Relaxed structures: Fd-3m PrPt2(100) on Fm-3m Co(100)

1 cell of PrPt2(100) on 5 of Co(100), with [01-1] along [01-3]; the film is strained by +0.8% and +0.8% in the plane and −1.0% along its normal. The learned potential PET-MAD placed the film on the substrate, for up to three pairs of terminations. DFT then relaxed up to 6 Å on each side of the interface, with the rest of the substrate held and the rest of the film rigid, and the same atoms of each slab alone.

The interface (35 Co, 6 Pr and 12 Pt atoms), relaxed in r2SCAN+rVV10:
53
Lattice="2.4765 4.953 0 -4.953 2.4765 0 0 0 36" pbc="T T F"
Co 0 0 6.508
Co -2.477 2.477 6.508
Co 0 2.477 6.508
Co -2.477 4.953 6.508
Co 0 4.953 6.508
Co -1.238 1.238 8.26
Co -3.715 3.715 8.26
Co -1.238 3.715 8.26
Co 1.238 3.715 8.26
Co -1.238 6.191 8.26
Co 0 0 10.011
Co -2.477 2.477 10.011
Co 0 2.477 10.011
Co -2.477 4.953 10.011
Co 0 4.953 10.011
Co -1.238 1.238 11.762
Co -3.715 3.715 11.762
Co -1.238 3.715 11.762
Co 1.238 3.715 11.762
Co -1.238 6.191 11.762
Co -4.952 2.476 13.514
Co -2.482 2.472 13.511
Co -0.005 2.469 13.512
Co -2.479 4.95 13.502
Co 0.001 4.951 13.503
Co -1.253 3.727 15.247
Co 1.23 3.7 15.24
Co -1.248 1.233 15.266
Co -3.715 3.718 15.265
Co -1.233 6.164 15.255
Co -0.032 2.497 16.945
Co -2.465 7.387 16.921
Co -2.493 2.478 16.983
Co 0.041 4.902 16.995
Co -2.508 4.976 17.022
Pt -1.366 3.687 18.949
Pt -0.295 6.19 19.119
Pr 0.451 1.238 19.581
Pt 0.391 4.258 20.941
Pt -2.106 5.44 20.94
Pr -2.062 2.41 21.788
Pt 0.998 2.381 22.808
Pt 2.259 4.855 22.801
Pr -0.845 4.869 23.726
Pt -0.845 1.761 24.707
Pt -3.323 3.001 24.699
Pr 1.629 3.625 25.656
Pt -1.481 3.605 26.673
Pt -0.226 6.11 26.667
Pr 0.385 1.147 27.586
Pt 0.442 4.21 28.523
Pt -2.141 5.508 28.529
Pr -2.086 2.393 29.467

The strained slab of Fd-3m PrPt2(100) alone (6 Pr and 12 Pt atoms), relaxed in r2SCAN+rVV10:
18
Lattice="2.4765 4.953 0 -4.953 2.4765 0 0 0 24" pbc="T T F"
Pt -1.507 3.558 6.873
Pt -0.216 6.139 6.876
Pr 0.377 1.135 7.358
Pt 0.373 4.228 8.652
Pt -2.095 5.462 8.655
Pr -2.1 2.37 9.524
Pt 0.998 2.378 10.521
Pt 2.23 4.841 10.518
Pr -0.862 4.845 11.484
Pt -0.858 1.747 12.432
Pt -3.336 2.987 12.424
Pr 1.615 3.611 13.381
Pt -1.494 3.591 14.398
Pt -0.239 6.096 14.392
Pr 0.371 1.133 15.311
Pt 0.428 4.196 16.248
Pt -2.154 5.494 16.254
Pr -2.099 2.379 17.192

The interface (35 Co, 6 Pr and 12 Pt atoms), relaxed in r2SCAN+rVV10:
53
Lattice="2.4765 4.953 0 -4.953 2.4765 0 0 0 35.84" pbc="T T F"
Co 0 0 6.76
Co -2.477 2.477 6.76
Co 0 2.477 6.76
Co -2.477 4.953 6.76
Co 0 4.953 6.76
Co -1.238 1.238 8.512
Co -3.715 3.715 8.512
Co -1.238 3.715 8.512
Co 1.238 3.715 8.512
Co -1.238 6.191 8.512
Co 0 0 10.263
Co -2.477 2.477 10.263
Co 0 2.477 10.263
Co -2.477 4.953 10.263
Co 0 4.953 10.263
Co -1.238 1.238 12.014
Co -3.715 3.715 12.014
Co -1.238 3.715 12.014
Co 1.238 3.715 12.014
Co -1.238 6.191 12.014
Co -2.476 2.478 13.748
Co 2.469 4.949 13.737
Co 0 2.498 13.76
Co -2.474 4.942 13.754
Co -0.029 4.939 13.765
Co -1.243 1.257 15.419
Co -3.7 3.673 15.472
Co 1.242 3.709 15.502
Co -1.299 6.208 15.499
Co -1.274 3.722 15.601
Co 0.013 2.29 17.088
Co 0.084 5.085 17.061
Co -2.602 2.466 17.29
Co -2.569 5.025 17.28
Co 2.407 4.927 17.499
Pr -0.676 3.747 19.138
Pt -3.751 3.711 19.435
Pt -2.496 6.204 19.736
Pr -1.871 1.221 20.633
Pt 0.58 2.975 21.683
Pt -1.967 4.255 21.692
Pr -4.381 2.405 22.552
Pt -0.056 4.876 23.542
Pt -1.311 2.375 23.557
Pr -3.165 4.868 24.504
Pt -0.693 0.534 25.468
Pt -3.153 1.762 25.473
Pr -0.691 3.629 26.512
Pt -3.784 3.619 27.346
Pt -2.542 6.112 27.343
Pr -1.926 1.153 28.855
Pt 0.481 3.043 29.152
Pt -1.865 4.217 29.156

The strained slab of Fd-3m PrPt2(100) alone (6 Pr and 12 Pt atoms), relaxed in r2SCAN+rVV10:
18
Lattice="2.4765 4.953 0 -4.953 2.4765 0 0 0 24" pbc="T T F"
Pr -0.953 3.73 6.978
Pt -3.818 3.549 7.862
Pt -2.513 6.146 7.866
Pr -1.928 1.122 8.861
Pt 0.461 3.032 9.644
Pt -1.992 4.255 9.775
Pr -4.406 2.371 10.724
Pt -1.32 2.376 11.667
Pt -0.087 4.845 11.669
Pr -3.196 4.861 12.612
Pt -0.725 0.527 13.576
Pt -3.185 1.755 13.581
Pr -0.722 3.622 14.62
Pt -3.816 3.613 15.454
Pt -2.574 6.105 15.452
Pr -1.958 1.146 16.963
Pt 0.449 3.036 17.26
Pt -1.897 4.21 17.264

The interface (35 Co, 6 Pr and 12 Pt atoms), relaxed in r2SCAN+rVV10:
53
Lattice="2.4765 4.953 0 -4.953 2.4765 0 0 0 38.4" pbc="T T F"
Co 0 0 7.611
Co -2.477 2.477 7.611
Co 0 2.477 7.611
Co -2.477 4.953 7.611
Co 0 4.953 7.611
Co -1.238 1.238 9.362
Co -3.715 3.715 9.362
Co -1.238 3.715 9.362
Co 1.238 3.715 9.362
Co -1.238 6.191 9.362
Co 0 0 11.113
Co -2.477 2.477 11.113
Co 0 2.477 11.113
Co -2.477 4.953 11.113
Co 0 4.953 11.113
Co -1.238 1.238 12.864
Co -3.715 3.715 12.864
Co -1.238 3.715 12.864
Co 1.238 3.715 12.864
Co -1.238 6.191 12.864
Co -2.47 2.469 14.599
Co 0.008 2.47 14.614
Co 0.007 4.948 14.607
Co -2.476 4.951 14.613
Co -2.475 7.42 14.608
Co -3.712 3.692 16.348
Co -1.222 3.69 16.332
Co -1.21 6.192 16.349
Co -1.247 1.213 16.37
Co 1.248 3.72 16.372
Co 0.001 2.44 18.024
Co -2.44 4.932 17.98
Co -4.886 2.447 18.123
Co -2.468 2.53 18.127
Co -0.052 4.926 18.119
Pt -1.181 1.214 19.937
Pr 1.259 3.109 20.504
Pt -1.896 3.089 21.654
Pt -0.644 5.594 21.657
Pr 0.073 0.582 22.552
Pt -2.543 4.975 23.509
Pt -0.068 3.735 23.553
Pr -2.48 1.844 24.46
Pt 0.586 1.864 25.425
Pt 1.824 4.34 25.425
Pr -1.221 4.312 26.417
Pt -1.281 1.247 27.396
Pt -3.774 2.492 27.366
Pr 1.301 3.053 28.317
Pt -1.966 3.16 29.278
Pt -0.739 5.592 29.274
Pr 0.04 0.585 30.467
Pt 0.25 3.566 30.789

The strained slab of Fd-3m PrPt2(100) alone (6 Pr and 12 Pt atoms), relaxed in r2SCAN+rVV10:
18
Lattice="2.4765 4.953 0 -4.953 2.4765 0 0 0 24" pbc="T T F"
Pt -0.959 1.092 6.687
Pr 1.298 3.057 7.111
Pt -1.941 3.088 8.196
Pt -0.67 5.631 8.195
Pr 0.096 0.563 9.171
Pt 0.023 3.696 10.015
Pt -2.457 4.935 10.099
Pr -2.438 1.83 11.059
Pt 0.618 1.852 11.989
Pt 1.856 4.328 11.989
Pr -1.189 4.3 12.981
Pt -3.743 2.48 13.931
Pt -1.25 1.235 13.961
Pr 1.332 3.042 14.882
Pt -1.934 3.148 15.843
Pt -0.707 5.58 15.839
Pr 0.072 0.573 17.032
Pt 0.282 3.554 17.353
